Relaxed structures: Aea2 Si2CN4(100) on P42/mnm TiO2(100)

2 cells of Si2CN4(100) on 5 of TiO2(100), with [011] along [012]; the film is strained by +1.6% and −0.9% in the plane and −0.8% along its normal. The learned potential PET-MAD placed the film on the substrate, for up to three pairs of terminations. DFT then relaxed up to 6 Å on each side of the interface, with the rest of the substrate held and the rest of the film rigid, and the same atoms of each slab alone.

The interface (14 C, 56 N, 80 O, 28 Si and 40 Ti atoms), relaxed in r2SCAN+rVV10:
218
Lattice="-5.9148 4.5875 0 -2.9574 -9.175 0 0 0 50.4" pbc="T T F"
O -2.959 -7.46 6.879
O -5.917 -2.873 6.879
O -2.959 -2.873 6.879
O -5.917 1.715 6.879
O -2.959 1.715 6.879
Ti -4.44 -6.964 7.853
Ti -7.397 -2.377 7.853
Ti -4.44 -2.376 7.853
Ti -1.482 -2.377 7.853
Ti -4.44 2.211 7.853
O -5.912 -5.762 8.635
O -2.955 -5.762 8.635
O -5.912 -1.175 8.635
O -2.955 -1.175 8.635
O -5.912 3.413 8.635
O -7.393 -3.583 9.222
O -4.435 -3.583 9.222
O -1.478 -3.583 9.222
O -4.435 1.005 9.222
O -1.478 1.005 9.222
Ti -5.925 -4.62 10.095
Ti -2.967 -4.62 10.095
Ti -5.925 -0.033 10.095
Ti -2.967 -0.033 10.095
Ti -5.925 4.555 10.095
O -7.394 -5.435 10.99
O -4.437 -5.435 10.99
O -7.394 -0.848 10.99
O -4.437 -0.848 10.99
O -1.479 -0.848 10.99
O -2.957 -7.725 11.504
O -5.914 -3.138 11.504
O -2.957 -3.138 11.504
O -5.914 1.45 11.504
O -2.957 1.45 11.504
Ti -4.436 -6.881 12.409
Ti -7.394 -2.294 12.409
Ti -4.436 -2.294 12.409
Ti -1.479 -2.294 12.409
Ti -4.436 2.294 12.409
O -5.915 -5.983 13.307
O -2.957 -5.983 13.307
O -5.915 -1.396 13.307
O -2.957 -1.396 13.307
O -5.915 3.192 13.307
O -7.393 -3.69 13.805
O -4.436 -3.689 13.805
O -1.479 -3.689 13.805
O -4.436 0.898 13.805
O -1.479 0.898 13.805
Ti -5.915 -4.588 14.703
Ti -2.957 -4.588 14.703
Ti -5.915 0 14.703
Ti -2.957 0 14.703
Ti 0 0 14.703
O -7.393 -5.485 15.6
O -4.436 -5.485 15.6
O -7.393 -0.898 15.6
O -4.436 -0.898 15.6
O -1.479 -0.898 15.6
O -2.957 -7.779 16.098
O -5.915 -3.192 16.098
O -2.957 -3.192 16.098
O -5.915 1.396 16.098
O -2.957 1.396 16.098
Ti -4.436 -6.881 16.996
Ti -7.394 -2.294 16.996
Ti -4.436 -2.294 16.996
Ti -1.479 -2.294 16.996
Ti -4.436 2.294 16.996
O -5.915 -5.983 17.894
O -2.957 -5.983 17.894
O -5.915 -1.396 17.894
O -2.957 -1.396 17.894
O -5.915 3.192 17.894
O -7.393 -3.69 18.392
O -4.436 -3.689 18.392
O -1.479 -3.689 18.392
O -4.436 0.898 18.392
O -1.479 0.898 18.392
Ti -5.915 -4.588 19.29
Ti -2.957 -4.588 19.29
Ti -5.915 0 19.29
Ti -2.957 0 19.29
Ti 0 0 19.29
O -1.476 -0.896 20.148
O -7.388 -5.481 20.172
O -4.446 -5.508 20.157
O -7.385 -0.908 20.155
O -4.446 -0.922 20.155
O -2.949 -7.811 20.734
O -5.909 -3.25 20.748
O -2.962 -3.24 20.731
O -5.905 1.41 20.73
O -2.977 1.38 20.761
Ti -4.431 -2.441 21.525
Ti -4.367 -6.891 21.6
Ti -7.469 -2.195 21.639
Ti -1.376 -2.191 21.65
Ti -4.467 2.329 21.576
O -2.966 -1.281 22.335
O -2.966 -5.921 22.383
O -5.916 -1.294 22.363
O -5.924 3.323 22.443
O -5.896 -5.854 22.472
O -1.452 -3.426 23.117
O -4.48 1.146 23.1
O -1.463 1.084 23.133
O -7.349 -3.473 23.181
O -4.427 -3.484 23.209
Ti -3.048 -0.005 23.591
Ti -5.927 -4.652 23.78
Ti -5.923 -0.153 23.774
Ti -2.903 -8.884 24.217
Ti -2.783 -4.083 24.296
O -4.427 -0.822 24.532
O -7.415 -0.745 24.679
O -7.376 -5.294 24.762
O -4.213 -5.34 24.944
O -1.798 -0.695 24.9
N -3.183 -7.904 25.875
N -2.382 -3.124 25.943
Si -3.833 -6.317 26.245
Si -2.254 -1.435 26.312
N -5.922 0.147 26.923
N -5.378 -6.354 27.01
N -3.668 -0.758 27.043
C -4.808 -0.334 26.988
C -6.266 -5.544 27.206
Si -1.713 -4.182 27.156
Si -2.878 -8.89 27.298
N -2.649 -5.617 27.322
N -0.914 -1.129 27.375
N -7.142 -4.749 27.463
N -3.286 -7.94 28.689
N -1.883 -3.358 28.675
Si -2.452 -6.438 28.848
Si -0.928 -1.947 28.911
N -6.711 -2.06 29.188
C -5.635 -2.576 29.387
N -5.282 2.268 29.431
C -4.145 1.875 29.527
N -4.542 -3.042 29.587
N -3.003 1.529 29.649
Si -3.031 -3.754 29.905
Si -1.495 0.809 29.901
N -3.184 -5.458 30.057
N -1.668 -0.891 30.057
N -3.866 -7.775 31.411
N -2.387 -3.187 31.411
Si -3.714 -6.074 31.578
Si -2.236 -1.487 31.578
N -5.253 -5.451 31.947
N -3.775 -0.864 31.947
C -6.317 -4.9 32.09
C -4.838 -0.313 32.09
N -7.366 -4.316 32.245
N -5.887 0.271 32.245
Si -3.117 -8.773 32.599
Si -1.638 -4.186 32.599
N -2.51 -5.663 32.759
N -1.031 -1.076 32.759
N -3.249 -7.955 34.122
N -1.77 -3.367 34.122
Si -2.376 -6.477 34.285
Si -0.897 -1.89 34.285
N -6.624 -2.024 34.637
N -5.145 2.563 34.637
C -5.574 -2.606 34.799
C -4.095 1.982 34.799
N -4.512 -3.156 34.94
N -3.033 1.432 34.94
Si -2.973 -3.78 35.304
Si -1.494 0.807 35.304
N -3.133 -5.48 35.471
N -1.655 -0.893 35.471
N -3.866 -7.775 36.816
N -2.387 -3.187 36.816
Si -3.714 -6.074 36.983
Si -2.236 -1.487 36.983
N -5.253 -5.451 37.352
N -3.775 -0.864 37.352
C -6.317 -4.9 37.494
C -4.838 -0.313 37.494
N -7.366 -4.316 37.649
N -5.887 0.271 37.649
Si -3.117 -8.773 38.004
Si -1.638 -4.186 38.004
N -2.51 -5.663 38.164
N -1.031 -1.076 38.164
N -3.268 -7.946 39.515
N -1.789 -3.358 39.515
Si -2.384 -6.478 39.685
Si -0.905 -1.891 39.685
N -6.647 -2.141 40.056
N -5.168 2.447 40.056
C -5.553 -2.604 40.273
C -4.074 1.984 40.273
N -4.439 -3.002 40.506
N -2.96 1.586 40.506
Si -2.941 -3.763 40.744
Si -1.462 0.825 40.744
N -3.107 -5.471 40.883
N -1.629 -0.883 40.883
N -3.651 -7.815 42.228
N -2.173 -3.228 42.228
Si -3.426 -6.12 42.498
Si -1.947 -1.532 42.498
N -4.967 -5.481 42.963
C -6.033 -4.957 42.988
Si -8.746 -4.502 43.009
N -7.09 -4.333 43.005
N -3.488 -0.893 42.963
C -4.554 -0.37 42.988
Si -7.267 0.086 43.009
N -5.611 0.255 43.005
N -2.17 -5.785 43.54
N -0.692 -1.197 43.54

The strained slab of Aea2 Si2CN4(100) alone (14 C, 56 N and 28 Si atoms), relaxed in r2SCAN+rVV10:
98
Lattice="-5.9148 4.5875 0 -2.9574 -9.175 0 0 0 30.72" pbc="T T F"
N -4.226 -7.687 6.603
N -2.738 -3.105 6.597
N -5.377 -5.059 7.031
N -3.901 -0.489 7.035
Si -4.144 -6.16 7.101
C -6.568 -4.794 7.106
Si -2.66 -1.579 7.099
C -5.091 -0.222 7.108
N -7.713 -4.467 7.169
N -6.235 0.109 7.172
Si -3.415 -8.693 7.651
Si -1.934 -4.11 7.651
N -2.753 -5.613 7.926
N -1.271 -1.026 7.924
N -3.299 -7.981 9.261
N -1.82 -3.393 9.26
Si -2.433 -6.5 9.403
Si -0.954 -1.912 9.402
N -6.681 -2.157 9.641
N -5.202 2.431 9.641
C -5.595 -2.633 9.885
C -4.116 1.955 9.884
N -4.489 -3.06 10.115
N -3.01 1.528 10.115
Si -2.981 -3.789 10.469
Si -1.503 0.798 10.469
N -3.13 -5.497 10.634
N -1.652 -0.909 10.634
N -3.859 -7.795 11.979
N -2.38 -3.208 11.979
Si -3.707 -6.095 12.146
Si -2.229 -1.507 12.146
N -5.247 -5.472 12.515
N -3.768 -0.884 12.515
C -6.31 -4.921 12.658
C -4.831 -0.333 12.658
N -7.359 -4.337 12.813
N -5.88 0.251 12.813
Si -3.11 -8.794 13.167
Si -1.631 -4.206 13.167
N -2.503 -5.684 13.327
N -1.024 -1.096 13.327
N -3.242 -7.975 14.69
N -1.763 -3.388 14.69
Si -2.369 -6.498 14.853
Si -0.89 -1.911 14.853
N -6.617 -2.045 15.205
N -5.138 2.543 15.205
C -5.567 -2.626 15.367
C -4.088 1.961 15.367
N -4.505 -3.177 15.509
N -3.026 1.411 15.509
Si -2.966 -3.801 15.872
Si -1.487 0.787 15.872
N -3.126 -5.501 16.039
N -1.648 -0.913 16.039
N -3.859 -7.795 17.384
N -2.38 -3.208 17.384
Si -3.707 -6.095 17.551
Si -2.229 -1.507 17.551
N -5.247 -5.472 17.92
N -3.768 -0.884 17.92
C -6.31 -4.921 18.063
C -4.831 -0.333 18.063
N -7.359 -4.337 18.218
N -5.88 0.251 18.218
Si -3.11 -8.794 18.572
Si -1.631 -4.206 18.572
N -2.503 -5.684 18.732
N -1.024 -1.096 18.732
N -3.261 -7.966 20.083
N -1.782 -3.379 20.083
Si -2.377 -6.499 20.253
Si -0.898 -1.912 20.253
N -6.64 -2.161 20.624
N -5.161 2.426 20.624
C -5.546 -2.624 20.841
C -4.067 1.963 20.841
N -4.432 -3.022 21.074
N -2.953 1.565 21.074
Si -2.934 -3.784 21.312
Si -1.455 0.804 21.312
N -3.1 -5.492 21.451
N -1.622 -0.904 21.451
N -3.645 -7.836 22.796
N -2.166 -3.248 22.796
Si -3.419 -6.141 23.066
Si -1.94 -1.553 23.066
N -4.96 -5.501 23.531
N -3.481 -0.914 23.531
C -6.026 -4.978 23.556
Si -8.739 -4.523 23.577
N -7.083 -4.353 23.573
C -4.547 -0.391 23.556
Si -7.26 0.065 23.577
N -5.604 0.234 23.573
N -2.163 -5.805 24.108
N -0.685 -1.218 24.108
